Relaxed structures: I41/amd Sn(101) on F-43m BeS(111)B

4 cells of Sn(101) on 8 of BeS(111)B, with [10-1] along [10-1]; the film is strained by +3.5% and +2.1% in the plane and −2.3% along its normal. The learned potential PET-MAD placed the film on the substrate, for up to three pairs of terminations. DFT then relaxed up to 6 Å on each side of the interface, with the rest of the substrate held and the rest of the film rigid, and the same atoms of each slab alone.

The interface (Be64S64Sn40), relaxed in r2SCAN+rVV10:
168
Lattice="6.8798 0 0 0 11.9161 0 0 0 48" pbc="T T F"
Be 1.72 1.104 7.124
Be 0.097 3.919 7.123
Be 3.347 3.92 7.124
Be 5.16 7.062 7.124
Be 3.537 9.877 7.123
Be 6.787 9.878 7.124
S 3.503 1.951 7.208
S 6.819 1.952 7.209
S 1.722 5.04 7.208
S 5.163 4.966 7.229
S 0.063 7.909 7.208
S 3.379 7.91 7.209
S 1.723 10.924 7.229
S 5.162 10.998 7.208
Be 3.446 1.982 9.31
Be 6.879 1.982 9.311
Be 1.723 4.965 9.31
Be 0.006 7.94 9.31
Be 3.439 7.94 9.311
Be 5.163 10.923 9.31
Be 5.162 4.963 9.399
Be 1.722 10.921 9.399
S 3.446 0 10.044
S 6.879 0.001 10.044
S 1.723 2.977 10.05
S 5.162 2.973 10.044
S 0.006 5.958 10.044
S 3.439 5.959 10.044
S 1.722 8.931 10.044
S 5.163 8.935 10.05
Be 0 0 12.143
Be 3.44 0 12.143
Be 1.72 2.979 12.143
Be 5.16 2.979 12.143
Be 0 5.958 12.143
Be 3.44 5.958 12.143
Be 1.72 8.937 12.143
Be 5.16 8.937 12.143
S 1.72 0.993 12.845
S 5.16 0.993 12.845
S 0 3.972 12.845
S 3.44 3.972 12.845
S 1.72 6.951 12.845
S 5.16 6.951 12.845
S 0 9.93 12.845
S 3.44 9.93 12.845
Be 1.72 0.993 14.952
Be 5.16 0.993 14.952
Be 0 3.972 14.952
Be 3.44 3.972 14.952
Be 1.72 6.951 14.952
Be 5.16 6.951 14.952
Be 0 9.93 14.952
Be 3.44 9.93 14.952
S 0 1.986 15.654
S 3.44 1.986 15.654
S 1.72 4.965 15.654
S 5.16 4.965 15.654
S 0 7.944 15.654
S 3.44 7.944 15.654
S 1.72 10.923 15.654
S 5.16 10.923 15.654
Be 0 1.986 17.761
Be 3.44 1.986 17.761
Be 1.72 4.965 17.761
Be 5.16 4.965 17.761
Be 0 7.944 17.761
Be 3.44 7.944 17.761
Be 1.72 10.923 17.761
Be 5.16 10.923 17.761
S 0 0 18.463
S 3.44 0 18.463
S 1.72 2.979 18.463
S 5.16 2.979 18.463
S 0 5.958 18.463
S 3.44 5.958 18.463
S 1.72 8.937 18.463
S 5.16 8.937 18.463
Be 0 0 20.569
Be 3.44 0 20.569
Be 1.72 2.979 20.569
Be 5.16 2.979 20.569
Be 0 5.958 20.569
Be 3.44 5.958 20.569
Be 1.72 8.937 20.569
Be 5.16 8.937 20.569
S 1.72 0.993 21.271
S 5.16 0.993 21.271
S 0 3.972 21.271
S 3.44 3.972 21.271
S 1.72 6.951 21.271
S 5.16 6.951 21.271
S 0 9.93 21.271
S 3.44 9.93 21.271
Be 1.72 0.986 23.381
Be 5.163 0.993 23.378
Be 3.446 3.948 23.377
Be 6.874 3.947 23.379
Be 1.721 6.934 23.374
Be 5.163 6.921 23.377
Be 0.004 9.912 23.369
Be 3.441 9.912 23.37
S 5.163 10.909 24.045
S 0.005 1.969 24.1
S 3.437 1.968 24.095
S 1.721 4.946 24.061
S 5.159 4.942 24.083
S 3.446 7.922 24.079
S 6.879 7.924 24.083
S 1.723 10.903 24.062
Be 1.72 4.944 26.149
Be 5.176 10.917 26.124
Be 3.496 1.988 26.22
Be 6.83 1.976 26.231
Be 5.16 4.862 26.202
Be 0.012 7.896 26.19
Be 3.437 7.894 26.181
Be 1.718 10.899 26.157
S 1.723 2.971 26.907
S 3.44 5.912 26.885
S 6.878 5.912 26.875
S 1.729 8.9 26.857
S 5.163 8.928 26.858
S 0.009 11.868 26.876
S 3.446 11.868 26.856
S 5.162 2.944 26.962
Be 5.143 9.306 28.848
Be 1.741 3.264 28.932
Sn 3.6 11.345 29.445
Sn 0.203 5.466 29.495
Sn 3.202 5.594 29.517
Sn 1.798 8.801 29.492
Sn 6.765 11.251 29.533
Sn 3.829 2.352 30.055
Sn 6.719 2.235 30.204
Sn 5.254 7.596 30.548
Sn 3.134 7.669 32.684
Sn 6.532 10.723 32.734
Sn 3.097 1.674 32.773
Sn 6.426 4.715 32.845
Sn 0.144 7.707 32.991
Sn 0.199 1.736 33.068
Sn 3.515 4.675 33.074
Sn 3.628 10.664 33.096
Sn 4.818 1.724 35.276
Sn 1.378 4.702 35.276
Sn 4.818 7.682 35.276
Sn 1.378 10.661 35.276
Sn 1.799 1.722 35.931
Sn 5.239 4.701 35.931
Sn 1.799 7.68 35.931
Sn 5.239 10.659 35.931
Sn 6.494 1.728 38.141
Sn 3.055 4.707 38.141
Sn 6.494 7.686 38.141
Sn 3.055 10.665 38.141
Sn 3.401 1.728 38.592
Sn 6.841 4.707 38.592
Sn 3.401 7.686 38.592
Sn 6.841 10.665 38.592
Sn 1.228 1.735 40.775
Sn 4.668 4.714 40.775
Sn 1.228 7.693 40.775
Sn 4.668 10.672 40.775
Sn 5.161 1.735 41.097
Sn 1.721 4.714 41.097
Sn 5.161 7.693 41.097
Sn 1.721 10.672 41.097

The strained slab of I41/amd Sn(101) alone (Sn40), relaxed in r2SCAN+rVV10:
40
Lattice="6.8798 0 0 0 11.9161 0 0 0 24" pbc="T T F"
Sn 1.437 1.256 6.461
Sn 4.876 4.236 6.461
Sn 1.437 7.215 6.461
Sn 4.876 10.194 6.461
Sn 5.352 1.256 6.69
Sn 1.912 4.235 6.69
Sn 5.352 7.214 6.69
Sn 1.912 10.193 6.69
Sn 3.275 1.259 8.993
Sn 6.714 4.238 8.993
Sn 3.275 7.217 8.993
Sn 6.714 10.196 8.993
Sn 0.165 1.259 9.388
Sn 3.604 4.238 9.388
Sn 0.165 7.217 9.388
Sn 3.604 10.196 9.388
Sn 4.887 1.26 11.671
Sn 1.448 4.239 11.671
Sn 4.887 7.219 11.671
Sn 1.448 10.198 11.671
Sn 1.869 1.259 12.325
Sn 5.309 4.238 12.325
Sn 1.869 7.217 12.325
Sn 5.309 10.197 12.325
Sn 6.564 1.265 14.535
Sn 3.124 4.244 14.535
Sn 6.564 7.223 14.535
Sn 3.124 10.202 14.535
Sn 3.471 1.265 14.986
Sn 0.031 4.244 14.986
Sn 3.471 7.223 14.986
Sn 0.031 10.202 14.986
Sn 1.298 1.272 17.169
Sn 4.738 4.251 17.169
Sn 1.298 7.23 17.169
Sn 4.738 10.209 17.169
Sn 5.231 1.272 17.492
Sn 1.791 4.251 17.492
Sn 5.231 7.23 17.492
Sn 1.791 10.209 17.492

The interface (Be64S64Sn40), relaxed in r2SCAN+rVV10:
168
Lattice="6.8798 0 0 0 11.9161 0 0 0 50.4" pbc="T T F"
S 3.459 2.033 6.9
S 0.019 7.991 6.9
Be 3.447 1.997 8.773
Be 0.007 7.955 8.773
Be 0.004 2.036 9.5
Be 1.678 4.935 9.499
Be 5.21 4.938 9.502
Be 3.444 7.994 9.5
Be 1.77 10.896 9.502
Be 5.118 10.893 9.499
S 3.444 5.955 9.714
S 0.004 11.913 9.714
S 3.445 0.038 9.771
S 1.755 2.959 9.784
S 5.135 2.96 9.783
S 0.005 5.996 9.771
S 1.695 8.918 9.783
S 5.195 8.917 9.784
Be 1.723 2.978 11.934
Be 5.165 2.978 11.934
Be 0.004 5.957 11.928
Be 1.726 8.936 11.934
Be 5.163 8.935 11.934
Be 3.444 11.915 11.928
Be 3.443 5.956 11.952
Be 0.003 11.914 11.952
S 1.722 0.99 12.591
S 5.165 0.99 12.591
S 0.005 3.972 12.602
S 3.444 3.972 12.592
S 1.725 6.949 12.591
S 5.162 6.948 12.591
S 0.005 9.93 12.592
S 3.445 9.93 12.602
Be 1.72 0.993 14.717
Be 5.16 0.993 14.717
Be 0 3.972 14.717
Be 3.44 3.972 14.717
Be 1.72 6.951 14.717
Be 5.16 6.951 14.717
Be 0 9.93 14.717
Be 3.44 9.93 14.717
S 0 1.986 15.419
S 3.44 1.986 15.419
S 1.72 4.965 15.419
S 5.16 4.965 15.419
S 0 7.944 15.419
S 3.44 7.944 15.419
S 1.72 10.923 15.419
S 5.16 10.923 15.419
Be 0 1.986 17.526
Be 3.44 1.986 17.526
Be 1.72 4.965 17.526
Be 5.16 4.965 17.526
Be 0 7.944 17.526
Be 3.44 7.944 17.526
Be 1.72 10.923 17.526
Be 5.16 10.923 17.526
S 0 0 18.228
S 3.44 0 18.228
S 1.72 2.979 18.228
S 5.16 2.979 18.228
S 0 5.958 18.228
S 3.44 5.958 18.228
S 1.72 8.937 18.228
S 5.16 8.937 18.228
Be 0 0 20.335
Be 3.44 0 20.335
Be 1.72 2.979 20.335
Be 5.16 2.979 20.335
Be 0 5.958 20.335
Be 3.44 5.958 20.335
Be 1.72 8.937 20.335
Be 5.16 8.937 20.335
S 1.72 0.993 21.037
S 5.16 0.993 21.037
S 0 3.972 21.037
S 3.44 3.972 21.037
S 1.72 6.951 21.037
S 5.16 6.951 21.037
S 0 9.93 21.037
S 3.44 9.93 21.037
Be 1.72 0.993 23.143
Be 5.16 0.993 23.143
Be 0 3.972 23.143
Be 3.44 3.972 23.143
Be 1.72 6.951 23.143
Be 5.16 6.951 23.143
Be 0 9.93 23.143
Be 3.44 9.93 23.143
S 0 1.986 23.845
S 3.44 1.986 23.845
S 1.72 4.965 23.845
S 5.16 4.965 23.845
S 0 7.944 23.845
S 3.44 7.944 23.845
S 1.72 10.923 23.845
S 5.16 10.923 23.845
Be 3.439 1.987 25.946
Be 0.001 7.946 25.945
Be 0.001 1.974 25.957
Be 1.734 4.974 25.958
Be 5.144 4.977 25.958
Be 3.437 7.928 25.956
Be 1.706 10.931 25.957
Be 5.174 10.936 25.957
S 0.002 0.006 26.631
S 3.437 5.962 26.639
S 5.146 8.948 26.646
S 1.709 2.989 26.658
S 5.17 2.991 26.655
S 0 5.948 26.656
S 1.732 8.945 26.657
S 3.438 11.905 26.659
Be 0.014 0.004 28.739
Be 3.427 0.43 28.683
Be 2.092 2.771 28.683
Be 4.791 2.78 28.679
Be 0.006 6.392 28.678
Be 1.348 8.725 28.682
Be 5.531 8.741 28.663
Be 3.42 5.961 28.752
S 1.697 0.995 29.538
S 5.185 0.989 29.502
S 3.443 4.005 29.525
S 1.734 6.948 29.54
S 5.134 6.957 29.505
S 6.876 9.964 29.505
Sn 5.494 1.031 32.62
Sn 2.108 4.008 32.638
Sn 5.512 6.995 32.611
Sn 2.149 9.969 32.626
Sn 5.989 4.012 32.816
Sn 2.536 1.041 32.917
Sn 2.546 6.984 32.92
Sn 6.012 9.97 32.857
Sn 0.453 1.029 35.236
Sn 3.952 4.007 35.181
Sn 0.46 6.989 35.238
Sn 3.936 9.968 35.182
Sn 0.801 4.009 35.521
Sn 4.249 1.032 35.609
Sn 4.256 6.987 35.604
Sn 0.82 9.966 35.55
Sn 2.123 1.027 37.857
Sn 5.562 4.006 37.857
Sn 2.123 6.985 37.857
Sn 5.562 9.964 37.857
Sn 5.984 1.026 38.512
Sn 2.544 4.005 38.512
Sn 5.984 6.984 38.512
Sn 2.544 9.963 38.512
Sn 3.799 1.031 40.722
Sn 0.36 4.011 40.722
Sn 3.799 6.989 40.722
Sn 0.36 9.969 40.722
Sn 0.706 1.032 41.173
Sn 4.146 4.011 41.173
Sn 0.706 6.99 41.173
Sn 4.146 9.969 41.173
Sn 5.413 1.039 43.356
Sn 1.973 4.018 43.356
Sn 5.413 6.997 43.356
Sn 1.973 9.976 43.356
Sn 2.466 1.039 43.679
Sn 5.906 4.018 43.679
Sn 2.466 6.997 43.679
Sn 5.906 9.976 43.679
